Relaxed point defects in CoHf29N40 (C2/m)

Each is one defect in a periodic cell, named by the atoms that it adds and removes. Nearby atoms may have rearranged, and its site needn't be the most stable one. Unless it was free, the lattice is the bulk crystal's, which may come from another functional.

One N vacancy (Co2Hf58N79, net moment 1 μB), relaxed in r2SCAN:
139
Lattice="-10.5368 0 0.0515 -2.2151 7.9906 -10.7982 -4.4301 0 -21.5964" pbc="T T T"
N -14.603 6.469 -28.83
Hf -10.618 6.407 -28.475
N -12.019 4.807 -27.563
N -6.743 6.396 -27.576
Hf -8.174 4.791 -26.974
Hf -13.381 6.359 -26.949
N -14.862 4.805 -26.358
N -9.596 6.394 -26.354
Hf -5.708 3.189 -25.509
Hf -10.965 4.791 -25.474
Hf -5.705 6.372 -25.445
N -12.334 3.203 -25.12
N -7.047 4.796 -25.14
N -12.324 6.404 -25.114
N -10.816 1.603 -23.388
N -5.504 3.184 -23.421
N -10.812 4.779 -23.386
N -5.543 6.4 -23.403
Hf -6.835 1.591 -23.051
Hf -12.174 3.218 -23.048
Hf -6.871 4.784 -23.035
Hf -12.133 6.415 -22.995
N -8.264 3.184 -22.176
N -8.224 6.333 -22.184
N -13.526 4.8 -22.134
N -13.478 1.58 -22.044
Hf -9.613 1.62 -21.618
Hf -9.682 4.903 -21.56
Hf -4.433 3.087 -21.541
Hf -14.959 6.374 -21.541
N -5.896 1.644 -20.965
N -5.865 4.8 -20.973
N -11.193 0 -20.922
N -11.126 3.178 -20.916
N -11.165 6.343 -20.93
Hf -7.111 0 -20.126
Hf -12.341 1.717 -20.144
Hf -7.242 3.195 -20.099
Hf -12.519 4.829 -20.077
Hf -7.241 6.394 -20.128
N -8.58 1.585 -19.744
N -13.839 3.165 -19.703
N -8.602 4.801 -19.733
N -13.858 6.406 -19.705
N -7.038 0 -18.019
N -12.388 1.522 -18.032
N -7.077 3.199 -18.005
N -12.356 4.788 -17.98
N -7.099 6.41 -18.023
Hf -8.403 1.584 -17.677
Hf -8.432 4.801 -17.655
Hf -13.702 3.173 -17.634
Hf -13.702 6.392 -17.639
Hf -13.62 0 -17.354
N -9.78 0 -16.76
N -4.528 1.594 -16.778
N -9.804 3.184 -16.764
N -4.539 4.787 -16.793
N -9.809 6.393 -16.763
Hf -5.958 0 -16.157
Hf -11.166 1.631 -16.151
Hf -5.959 3.199 -16.176
Hf -11.243 4.805 -16.16
Hf -5.971 6.391 -16.186
N -12.675 0 -15.55
N -7.381 1.597 -15.556
N -12.647 3.186 -15.56
N -7.397 4.793 -15.573
N -12.66 6.389 -15.546
Hf -8.75 3.199 -14.675
Hf -3.492 4.802 -14.711
Hf -8.772 6.403 -14.663
Hf -8.73 0 -14.646
Hf -3.49 1.619 -14.647
N -4.844 6.385 -14.356
N -4.847 0 -14.328
N -10.109 1.587 -14.316
N -4.832 3.195 -14.342
N -10.119 4.788 -14.321
N -3.328 1.59 -12.605
N -8.596 3.211 -12.588
N -3.289 4.807 -12.623
N -8.601 6.387 -12.59
N -8.536 0 -12.533
Hf -4.62 6.4 -12.253
Hf -4.786 0 -12.228
Hf -9.918 1.576 -12.197
Hf -4.656 3.207 -12.236
Hf -9.959 4.773 -12.249
N -6.009 1.658 -11.386
N -6.049 4.807 -11.378
N -11.291 0 -11.342
N -11.311 3.19 -11.336
N -11.263 6.411 -11.246
Hf -7.467 3.087 -10.762
Hf -7.398 6.371 -10.82
Co -7.475 0 -10.676
Hf -12.744 1.617 -10.743
Hf -2.218 4.904 -10.743
N -3.684 0 -10.182
N -3.65 3.191 -10.175
N -3.681 6.346 -10.167
N -8.95 1.648 -10.132
N -8.911 4.813 -10.118
Hf -10.197 0 -9.277
Hf -5.026 1.596 -9.33
Hf -10.304 3.162 -9.279
Hf -5.027 4.796 -9.301
Hf -10.126 6.274 -9.346
N -6.467 0 -9.015
N -11.643 1.585 -8.907
N -6.387 3.189 -8.934
N -11.624 4.825 -8.905
N -6.365 6.406 -8.946
N -10.121 0 -7.183
N -4.884 1.581 -7.225
N -10.141 3.203 -7.182
N -4.862 4.791 -7.206
Hf -6.24 0 -6.871
Hf -6.217 3.19 -6.857
Hf -11.487 1.598 -6.841
Hf -11.487 4.818 -6.836
N -2.325 0 -5.994
N -7.594 1.598 -5.964
N -2.324 3.203 -5.995
Hf -3.756 1.6 -5.387
Hf -9.028 3.186 -5.362
Hf -9.017 0 -5.345
N -5.193 0 -4.782
N -5.182 3.197 -4.774
N -10.445 1.601 -4.748
Hf -1.293 0 -3.94
Hf -6.556 1.588 -3.865
N -2.629 1.605 -3.557
N -7.913 0 -3.503
N -1.099 0 -1.857
Hf -7.772 0 -1.378
N -3.815 0 -0.581
Co -10.468 0 -0.274
